Relaxed structures from a DFT study of Zr on Ru's site at the antiphase boundary on (110) in RuAl (Pm-3m)

They can include metastable forms and reference structures, such as a clean host or a free molecule. Learned potentials proposed many of the starting structures, and made any amorphous part.

A guest at one site (Al66Ru65Zr), relaxed in r2SCAN:
132
Lattice="0 8.4377 0 -8.9495 0 0 -1.4916 0.5593 23.3739" pbc="T T T"
Ru -8.94 1.81 0.936
Ru -5.965 1.81 0.93
Ru -2.968 1.81 0.929
Al -7.455 3.92 0.947
Al -4.467 3.917 0.942
Al -1.477 3.92 0.947
Ru -8.939 6.028 0.935
Ru -5.954 6.027 0.938
Ru -2.976 6.028 0.937
Al -7.455 8.138 0.939
Al -4.467 8.14 0.937
Al -1.476 8.138 0.938
Al -7.462 1.811 3.044
Al -4.466 1.808 3
Al -1.467 1.811 3.044
Ru -5.958 3.918 3.047
Ru -2.971 3.918 3.046
Al -7.451 6.027 3.044
Al -1.479 6.027 3.042
Ru -8.939 8.133 3.047
Ru -5.961 8.138 3.035
Ru -2.967 8.138 3.033
Ru -8.94 3.924 3.058
Al -4.465 6.03 3.051
Ru -5.927 1.814 5.101
Ru -3.004 1.813 5.101
Ru -5.973 6.023 5.144
Ru -2.953 6.024 5.144
Al -4.465 8.116 5.129
Ru -8.94 1.811 5.171
Al -7.456 3.911 5.179
Al -4.465 3.937 5.162
Al -1.474 3.909 5.18
Ru -8.94 6.025 5.157
Al -7.451 8.139 5.157
Al -1.478 8.141 5.156
Al -7.339 1.78 7.13
Al -1.593 1.78 7.13
Al -4.466 1.798 7.224
Al -4.466 6.003 7.219
Ru -5.938 8.109 7.241
Ru -2.992 8.107 7.24
Ru -5.959 3.916 7.279
Ru -2.973 3.916 7.278
Al -7.453 6.015 7.254
Al -1.477 6.013 7.256
Ru -8.94 3.841 7.447
Ru -8.94 8.168 7.357
Al -4.464 3.912 9.311
Al -7.32 8.045 9.297
Al -1.609 8.043 9.296
Al -4.464 8.207 9.305
Ru -5.965 1.807 9.427
Ru -2.963 1.806 9.422
Zr -8.943 1.907 9.441
Al -7.302 4.094 9.401
Al -1.628 4.096 9.401
Ru -8.938 6.066 9.484
Ru -5.879 6.059 9.479
Ru -3.049 6.058 9.481
Ru -7.416 2.373 11.607
Ru -4.474 2.362 11.557
Ru -1.524 2.37 11.606
Ru -7.462 6.587 11.593
Ru -4.469 6.602 11.595
Ru -1.475 6.588 11.594
Al -8.945 4.43 11.722
Al -5.971 8.686 11.732
Al -2.973 8.689 11.731
Al -5.942 4.487 11.768
Al -2.998 4.484 11.767
Al -8.944 8.678 11.84
Al -8.946 2.388 13.78
Al -5.956 2.394 13.792
Al -2.983 2.394 13.792
Ru -7.459 4.508 13.783
Ru -4.47 4.502 13.792
Ru -1.481 4.507 13.784
Al -8.944 6.609 13.812
Al -5.96 6.611 13.808
Al -2.98 6.609 13.81
Ru -7.44 8.712 13.804
Ru -4.469 8.719 13.774
Ru -1.5 8.71 13.802
Ru -7.454 2.38 15.887
Ru -4.471 2.381 15.893
Ru -1.488 2.38 15.889
Al -8.945 4.488 15.897
Al -5.967 4.49 15.897
Al -2.975 4.491 15.896
Ru -7.455 6.598 15.906
Ru -4.472 6.595 15.9
Ru -1.485 6.598 15.906
Al -8.945 8.713 15.901
Al -5.953 8.71 15.902
Al -2.988 8.709 15.902
Al -8.944 2.379 17.991
Al -5.966 2.379 17.993
Al -2.978 2.378 17.993
Ru -7.454 4.488 18.008
Ru -4.472 4.487 18.004
Ru -1.489 4.488 18.006
Al -8.945 6.597 18.003
Al -5.961 6.598 18.001
Al -2.981 6.598 17.999
Ru -7.454 8.707 18.005
Ru -4.471 8.709 18.009
Ru -1.488 8.708 18.004
Ru -7.455 2.379 20.101
Ru -4.471 2.379 20.102
Ru -1.487 2.38 20.1
Al -8.944 4.488 20.11
Al -5.961 4.487 20.111
Al -2.979 4.487 20.109
Ru -7.453 6.598 20.106
Ru -4.469 6.598 20.105
Ru -1.487 6.597 20.104
Al -8.944 8.706 20.106
Al -5.962 8.707 20.11
Al -2.977 8.707 20.108
Al -8.946 2.374 22.203
Al -5.96 2.374 22.205
Al -2.972 2.373 22.202
Ru -7.452 4.483 22.214
Ru -4.467 4.483 22.214
Ru -1.486 4.485 22.211
Al -8.942 6.592 22.208
Al -5.959 6.593 22.207
Al -2.976 6.593 22.208
Ru -7.452 8.702 22.211
Ru -4.467 8.702 22.211
Ru -1.483 8.7 22.207

A guest at one site (Al66Ru65Zr), relaxed in r2SCAN:
132
Lattice="0 8.4377 0 -8.9495 0 0 -1.4916 0.5593 23.3739" pbc="T T T"
Ru -8.94 1.823 0.942
Ru -5.958 1.816 0.931
Ru -2.973 1.817 0.931
Al -7.455 3.926 0.939
Al -4.466 3.925 0.943
Al -1.476 3.926 0.939
Ru -8.939 6.028 0.94
Ru -5.957 6.033 0.93
Ru -2.973 6.033 0.93
Al -7.458 8.144 0.916
Al -4.466 8.145 0.854
Al -1.473 8.145 0.916
Al -4.465 1.856 3.049
Ru -5.975 3.93 3.034
Ru -2.952 3.93 3.034
Al -4.466 6.005 3.049
Ru -8.94 8.148 3.017
Ru -5.9 8.149 2.961
Ru -3.03 8.148 2.961
Al -7.448 1.817 3.055
Al -1.481 1.816 3.054
Ru -8.939 3.929 3.059
Al -7.447 6.043 3.055
Al -1.482 6.043 3.054
Al -7.31 8.152 4.953
Al -1.621 8.151 4.954
Al -4.466 3.932 5.119
Ru -5.95 1.824 5.159
Ru -2.979 1.825 5.157
Al -7.447 3.931 5.16
Al -1.483 3.931 5.161
Ru -5.951 6.045 5.16
Ru -2.981 6.044 5.158
Al -4.466 8.151 5.153
Ru -8.941 1.722 5.26
Ru -8.941 6.138 5.254
Al -4.466 1.766 7.25
Zr -8.939 8.142 7.215
Al -7.333 1.973 7.272
Al -1.598 1.972 7.271
Ru -8.941 3.925 7.288
Ru -5.891 3.928 7.287
Ru -3.041 3.927 7.289
Al -7.338 5.876 7.267
Al -1.595 5.877 7.266
Al -4.466 6.085 7.257
Ru -6.098 8.144 7.297
Ru -2.836 8.144 7.293
Al -7.435 3.96 9.331
Al -1.492 3.96 9.331
Al -4.465 8.173 9.3
Ru -8.936 1.811 9.432
Al -4.464 3.985 9.368
Ru -8.942 6.105 9.424
Ru -5.93 1.848 9.484
Ru -2.993 1.848 9.484
Ru -5.957 6.058 9.484
Ru -2.975 6.06 9.484
Al -7.354 8.214 9.533
Al -1.576 8.213 9.533
Ru -7.456 2.342 11.567
Ru -1.484 2.343 11.569
Ru -4.47 2.361 11.584
Ru -7.459 6.58 11.585
Ru -4.472 6.562 11.588
Ru -1.486 6.579 11.589
Al -8.946 4.454 11.744
Al -5.973 4.45 11.747
Al -2.969 4.451 11.749
Al -8.946 8.677 11.786
Al -5.935 8.675 11.792
Al -3.005 8.675 11.791
Al -8.943 2.371 13.796
Al -5.966 2.375 13.799
Al -2.973 2.374 13.8
Ru -7.455 4.478 13.779
Ru -4.47 4.478 13.775
Ru -1.484 4.478 13.779
Al -8.944 6.589 13.806
Al -5.962 6.586 13.805
Al -2.979 6.586 13.805
Ru -7.451 8.699 13.796
Ru -4.47 8.7 13.803
Ru -1.488 8.699 13.797
Ru -7.454 2.365 15.894
Ru -4.47 2.363 15.893
Ru -1.486 2.365 15.894
Al -8.943 4.475 15.894
Al -5.96 4.474 15.891
Al -2.981 4.474 15.89
Ru -7.453 6.579 15.895
Ru -4.471 6.581 15.896
Ru -1.488 6.578 15.895
Al -8.943 8.693 15.9
Al -5.965 8.693 15.906
Al -2.976 8.693 15.904
Al -8.944 2.369 17.993
Al -5.962 2.368 17.994
Al -2.979 2.368 17.992
Ru -7.452 4.478 18.002
Ru -4.471 4.478 18.002
Ru -1.489 4.478 17.999
Al -8.944 6.586 17.993
Al -5.962 6.588 17.995
Al -2.979 6.588 17.993
Ru -7.455 8.697 18.003
Ru -4.471 8.697 18.002
Ru -1.486 8.697 17.999
Ru -7.455 2.375 20.101
Ru -4.468 2.374 20.101
Ru -1.487 2.377 20.099
Al -8.944 4.482 20.102
Al -5.96 4.482 20.105
Al -2.978 4.482 20.102
Ru -7.455 6.592 20.101
Ru -4.469 6.592 20.101
Ru -1.487 6.589 20.099
Al -8.95 8.701 20.093
Al -5.962 8.701 20.096
Al -2.971 8.701 20.092
Al -8.947 2.375 22.208
Al -5.96 2.373 22.202
Al -2.971 2.375 22.208
Ru -7.45 4.483 22.206
Ru -4.468 4.482 22.206
Ru -1.484 4.483 22.201
Al -8.947 6.591 22.207
Al -5.959 6.592 22.201
Al -2.971 6.591 22.207
Ru -7.461 8.701 22.184
Ru -4.458 8.702 22.183
Ru -1.485 8.702 22.195

A guest at one site (Al66Ru65Zr), relaxed in r2SCAN:
132
Lattice="0 8.4377 0 -8.9495 0 0 -1.4916 0.5593 23.3739" pbc="T T T"
Ru -8.94 1.816 0.906
Ru -5.907 1.814 0.858
Ru -3.024 1.814 0.86
Al -7.451 3.923 0.944
Al -1.481 3.922 0.943
Al -4.466 3.955 0.933
Ru -5.975 6.033 0.923
Ru -2.954 6.034 0.923
Al -7.453 8.145 0.946
Al -4.466 8.113 0.932
Al -1.479 8.146 0.945
Ru -8.94 6.034 0.953
Al -7.323 1.816 2.853
Al -1.606 1.815 2.853
Al -4.466 1.817 3.047
Ru -5.948 3.926 3.042
Ru -2.98 3.926 3.041
Al -4.465 6.034 2.998
Ru -5.946 8.144 3.041
Ru -2.984 8.143 3.04
Ru -8.94 3.836 3.134
Al -7.448 6.035 3.057
Al -1.482 6.036 3.058
Ru -8.94 8.233 3.134
Zr -8.94 1.811 5.144
Ru -6.112 1.817 5.167
Ru -2.818 1.817 5.165
Al -4.466 3.857 5.163
Al -7.331 4.094 5.167
Al -1.598 4.093 5.167
Ru -8.94 6.041 5.171
Ru -5.865 6.036 5.168
Ru -3.064 6.035 5.169
Al -7.325 7.976 5.165
Al -1.606 7.975 5.165
Al -4.465 8.21 5.165
Ru -8.94 3.847 7.213
Ru -8.94 8.227 7.209
Al -4.467 1.809 7.26
Ru -5.948 3.923 7.3
Ru -2.985 3.921 7.298
Al -7.449 6.03 7.263
Al -4.466 6.03 7.317
Al -1.484 6.03 7.263
Ru -5.952 8.138 7.303
Ru -2.982 8.139 7.301
Al -7.334 1.814 7.445
Al -1.599 1.814 7.444
Al -7.457 3.944 9.32
Al -1.474 3.943 9.319
Al -4.465 3.959 9.344
Al -7.461 8.158 9.323
Al -4.465 8.152 9.342
Al -1.47 8.157 9.322
Ru -8.942 1.821 9.507
Ru -5.931 1.827 9.542
Ru -2.998 1.827 9.543
Ru -8.942 6.028 9.476
Ru -5.973 6.041 9.494
Ru -2.959 6.041 9.495
Ru -7.451 2.362 11.605
Ru -4.471 2.365 11.631
Ru -1.488 2.361 11.609
Ru -7.457 6.579 11.582
Ru -4.472 6.571 11.588
Ru -1.487 6.579 11.585
Al -8.945 4.458 11.732
Al -5.966 4.455 11.744
Al -2.976 4.455 11.743
Al -8.945 8.675 11.742
Al -5.964 8.664 11.747
Al -2.977 8.664 11.748
Al -8.942 2.385 13.809
Al -5.967 2.385 13.814
Al -2.975 2.385 13.814
Ru -7.455 4.494 13.776
Ru -4.47 4.493 13.779
Ru -1.484 4.494 13.774
Al -8.943 6.604 13.799
Al -5.963 6.602 13.8
Al -2.977 6.602 13.8
Ru -7.454 8.709 13.777
Ru -4.47 8.709 13.777
Ru -1.485 8.71 13.778
Ru -7.455 2.373 15.894
Ru -4.47 2.374 15.893
Ru -1.486 2.374 15.892
Al -8.944 4.486 15.888
Al -5.963 4.485 15.889
Al -2.978 4.485 15.887
Ru -7.453 6.593 15.892
Ru -4.47 6.592 15.892
Ru -1.487 6.593 15.89
Al -8.943 8.704 15.888
Al -5.962 8.705 15.89
Al -2.979 8.704 15.888
Al -8.949 2.376 17.982
Al -5.962 2.376 17.983
Al -2.975 2.375 17.98
Ru -7.455 4.488 17.998
Ru -4.47 4.488 17.997
Ru -1.488 4.488 17.993
Al -8.945 6.595 17.989
Al -5.962 6.594 17.991
Al -2.978 6.595 17.989
Ru -7.454 8.703 17.999
Ru -4.471 8.703 17.998
Ru -1.487 8.703 17.994
Ru -7.461 2.379 20.077
Ru -4.462 2.379 20.076
Ru -1.486 2.378 20.086
Al -8.949 4.488 20.099
Al -5.961 4.487 20.097
Al -2.972 4.488 20.1
Ru -7.453 6.598 20.097
Ru -4.469 6.598 20.097
Ru -1.486 6.597 20.092
Al -8.949 8.705 20.1
Al -5.96 8.706 20.098
Al -2.972 8.705 20.099
Al -5.958 2.376 22.128
Al -8.951 2.376 22.181
Al -2.968 2.377 22.181
Ru -7.453 4.486 22.196
Ru -4.465 4.487 22.196
Ru -1.484 4.493 22.204
Al -8.95 6.595 22.207
Al -5.959 6.595 22.207
Al -2.967 6.595 22.206
Ru -7.453 8.703 22.198
Ru -4.464 8.702 22.197
Ru -1.484 8.698 22.205

A guest at one site (Al66Ru65Zr), relaxed in r2SCAN:
132
Lattice="0 8.4377 0 -8.9495 0 0 -1.4916 0.5593 23.3739" pbc="T T T"
Zr -8.942 1.816 0.947
Ru -6.115 1.812 0.947
Ru -2.814 1.814 0.942
Al -4.467 3.847 0.944
Al -7.33 4.095 0.945
Al -1.602 4.096 0.944
Ru -8.94 6.031 0.948
Ru -5.854 6.032 0.944
Ru -3.077 6.032 0.946
Al -7.331 7.97 0.945
Al -1.601 7.97 0.945
Al -4.466 8.219 0.943
Ru -8.939 3.833 2.975
Ru -8.937 8.225 2.978
Al -4.465 1.813 3.061
Ru -5.947 3.923 3.066
Ru -2.983 3.923 3.064
Al -7.448 6.031 3.061
Al -4.465 6.031 3.126
Al -1.482 6.031 3.061
Ru -5.946 8.139 3.067
Ru -2.983 8.139 3.065
Al -7.333 1.812 3.252
Al -1.598 1.811 3.251
Ru -8.94 1.815 5.205
Ru -5.909 1.814 5.24
Ru -3.022 1.814 5.239
Al -7.452 3.919 5.169
Al -4.465 3.949 5.181
Al -1.48 3.919 5.168
Ru -8.94 6.034 5.162
Ru -5.976 6.033 5.188
Ru -2.955 6.033 5.187
Al -7.451 8.144 5.17
Al -4.465 8.112 5.182
Al -1.481 8.144 5.169
Al -7.454 1.804 7.286
Al -4.466 1.805 7.334
Al -1.48 1.804 7.286
Ru -8.942 3.92 7.292
Ru -5.96 3.917 7.3
Ru -2.974 3.917 7.299
Al -7.456 6.023 7.269
Al -4.466 6.023 7.268
Al -1.477 6.023 7.269
Ru -8.941 8.129 7.293
Ru -5.959 8.133 7.302
Ru -2.973 8.133 7.301
Al -7.452 3.951 9.327
Al -4.465 3.952 9.331
Al -1.479 3.951 9.326
Al -7.452 8.167 9.328
Al -4.464 8.166 9.333
Al -1.479 8.167 9.327
Ru -8.941 1.827 9.49
Ru -5.961 1.826 9.497
Ru -2.97 1.826 9.498
Ru -8.94 6.046 9.485
Ru -5.957 6.045 9.485
Ru -2.973 6.044 9.485
Ru -7.456 2.365 11.582
Ru -4.471 2.367 11.584
Ru -1.486 2.366 11.583
Ru -7.452 6.583 11.578
Ru -4.47 6.584 11.578
Ru -1.485 6.583 11.578
Al -8.944 4.461 11.732
Al -5.963 4.46 11.733
Al -2.979 4.461 11.731
Al -8.944 8.677 11.732
Al -5.963 8.677 11.735
Al -2.978 8.677 11.733
Al -8.948 2.386 13.782
Al -5.962 2.386 13.785
Al -2.973 2.386 13.782
Ru -7.453 4.495 13.766
Ru -4.469 4.495 13.766
Ru -1.487 4.496 13.764
Al -8.943 6.604 13.787
Al -5.961 6.605 13.789
Al -2.978 6.605 13.787
Ru -7.453 8.712 13.767
Ru -4.469 8.712 13.766
Ru -1.486 8.71 13.764
Ru -7.461 2.377 15.864
Ru -4.464 2.376 15.863
Ru -1.487 2.377 15.871
Al -8.949 4.489 15.879
Al -5.962 4.488 15.877
Al -2.974 4.489 15.879
Ru -7.452 6.595 15.88
Ru -4.47 6.595 15.88
Ru -1.487 6.596 15.872
Al -8.949 8.707 15.879
Al -5.962 8.708 15.877
Al -2.974 8.707 15.878
Al -5.962 2.377 17.913
Al -8.954 2.376 17.961
Al -2.969 2.377 17.962
Ru -7.457 4.489 17.985
Ru -4.468 4.489 17.984
Ru -1.487 4.493 17.989
Al -8.953 6.596 17.98
Al -5.962 6.596 17.985
Al -2.969 6.595 17.98
Ru -7.456 8.705 17.985
Ru -4.468 8.704 17.984
Ru -1.488 8.699 17.988
Ru -7.407 2.379 20.02
Ru -4.517 2.378 20.022
Ru -1.486 2.378 20.062
Al -8.95 4.485 20.105
Al -5.961 4.515 20.091
Al -2.971 4.484 20.103
Ru -7.473 6.597 20.077
Ru -4.448 6.598 20.076
Ru -1.486 6.597 20.1
Al -8.95 8.708 20.104
Al -5.962 8.677 20.092
Al -2.97 8.708 20.103
Al -8.827 2.375 22.018
Al -3.091 2.376 22.016
Al -5.959 6.594 22.142
Al -5.96 2.374 22.206
Ru -7.442 4.486 22.197
Ru -4.477 4.486 22.196
Al -8.945 6.594 22.207
Al -2.974 6.594 22.208
Ru -7.442 8.701 22.198
Ru -4.475 8.701 22.196
Ru -1.485 4.401 22.288
Ru -1.485 8.786 22.288

A guest at one site (Al66Ru65Zr), relaxed in r2SCAN:
132
Lattice="0 8.4377 0 -8.9495 0 0 -1.4916 0.5593 23.3739" pbc="T T T"
Ru -5.956 1.727 0.87
Al -7.445 3.923 0.95
Al -4.469 3.922 0.949
Ru -5.956 6.116 0.87
Al -1.482 8.142 0.947
Ru -8.948 1.816 0.96
Ru -2.964 1.815 0.961
Al -1.483 3.923 1.014
Ru -8.949 6.029 0.96
Ru -2.965 6.028 0.962
Al -7.567 8.141 1.139
Al -4.349 8.141 1.14
Al -7.443 1.811 3.059
Al -4.471 1.811 3.059
Al -1.481 1.846 3.071
Ru -8.917 3.923 3.078
Ru -5.956 3.923 3.057
Ru -2.996 3.923 3.08
Al -7.442 6.037 3.059
Al -4.471 6.037 3.061
Al -1.481 6.001 3.072
Ru -8.991 8.142 3.134
Ru -5.956 8.143 3.092
Ru -2.921 8.143 3.133
Ru -8.937 1.818 5.175
Ru -5.956 1.822 5.173
Ru -2.976 1.818 5.176
Al -7.44 3.924 5.179
Al -4.474 3.925 5.179
Al -1.481 3.924 5.173
Ru -8.938 6.035 5.175
Ru -5.958 6.03 5.172
Ru -2.974 6.035 5.176
Al -7.441 8.143 5.195
Al -4.473 8.142 5.194
Al -1.482 8.143 5.246
Al -7.446 1.808 7.264
Al -4.469 1.808 7.265
Al -1.482 1.806 7.266
Ru -8.943 3.917 7.291
Ru -5.957 3.917 7.298
Ru -2.973 3.917 7.291
Al -7.445 6.024 7.264
Al -4.47 6.024 7.263
Al -1.482 6.025 7.267
Ru -8.934 8.136 7.308
Ru -5.957 8.136 7.3
Ru -2.981 8.135 7.309
Al -7.45 3.952 9.325
Al -4.463 3.952 9.325
Al -1.482 3.953 9.324
Al -7.444 8.171 9.333
Al -4.47 8.172 9.335
Al -1.481 8.171 9.333
Ru -8.939 1.829 9.477
Ru -5.957 1.83 9.478
Ru -2.973 1.828 9.478
Ru -8.939 6.046 9.477
Ru -5.957 6.046 9.478
Ru -2.974 6.047 9.477
Ru -7.453 2.364 11.572
Ru -4.471 2.364 11.572
Ru -1.486 2.362 11.573
Ru -7.453 6.579 11.572
Ru -4.471 6.58 11.573
Ru -1.488 6.581 11.572
Al -8.947 4.457 11.724
Al -5.96 4.457 11.725
Al -2.978 4.457 11.726
Al -8.94 8.675 11.715
Al -5.966 8.676 11.717
Al -2.98 8.676 11.717
Ru -4.476 8.711 13.742
Ru -1.48 8.712 13.74
Al -8.94 2.386 13.787
Al -5.965 2.385 13.786
Al -2.979 2.384 13.783
Ru -7.453 4.492 13.752
Ru -4.468 4.492 13.758
Ru -1.488 4.492 13.759
Al -8.941 6.602 13.785
Al -5.965 6.602 13.786
Al -2.978 6.603 13.783
Ru -7.453 8.711 13.75
Al -2.978 8.704 15.804
Ru -7.453 2.379 15.877
Ru -4.472 2.374 15.875
Ru -1.486 2.375 15.874
Al -8.936 4.484 15.871
Al -5.97 4.485 15.871
Al -2.979 4.486 15.877
Ru -7.454 6.587 15.877
Ru -4.473 6.592 15.874
Ru -1.485 6.591 15.874
Al -8.937 8.705 15.856
Al -5.969 8.704 15.855
Ru -4.42 8.706 17.916
Ru -1.54 8.705 17.917
Al -8.939 2.372 17.989
Al -5.968 2.373 17.991
Al -2.979 2.409 17.978
Ru -7.454 4.486 17.993
Ru -4.494 4.486 17.972
Ru -1.464 4.486 17.97
Al -8.939 6.599 17.991
Al -5.968 6.599 17.991
Al -2.98 6.563 17.979
Ru -7.454 8.704 17.958
Al -9.061 8.706 19.909
Al -5.844 8.706 19.911
Al -2.977 4.486 20.036
Ru -4.461 2.381 20.09
Ru -1.496 2.381 20.088
Al -8.941 4.487 20.101
Al -5.965 4.486 20.1
Ru -4.462 6.594 20.09
Ru -1.496 6.595 20.089
Al -2.979 8.705 20.103
Ru -7.454 2.294 20.179
Ru -7.454 6.682 20.18
Al -2.976 2.301 22.212
Al -9.061 2.546 22.211
Al -5.841 2.545 22.212
Ru -7.451 4.484 22.212
Ru -4.367 4.485 22.211
Ru -1.585 4.484 22.213
Al -9.061 6.424 22.212
Al -5.841 6.423 22.213
Al -2.976 6.668 22.212
Ru -10.281 8.703 22.21
Zr -7.451 8.703 22.212
Ru -4.621 8.703 22.214
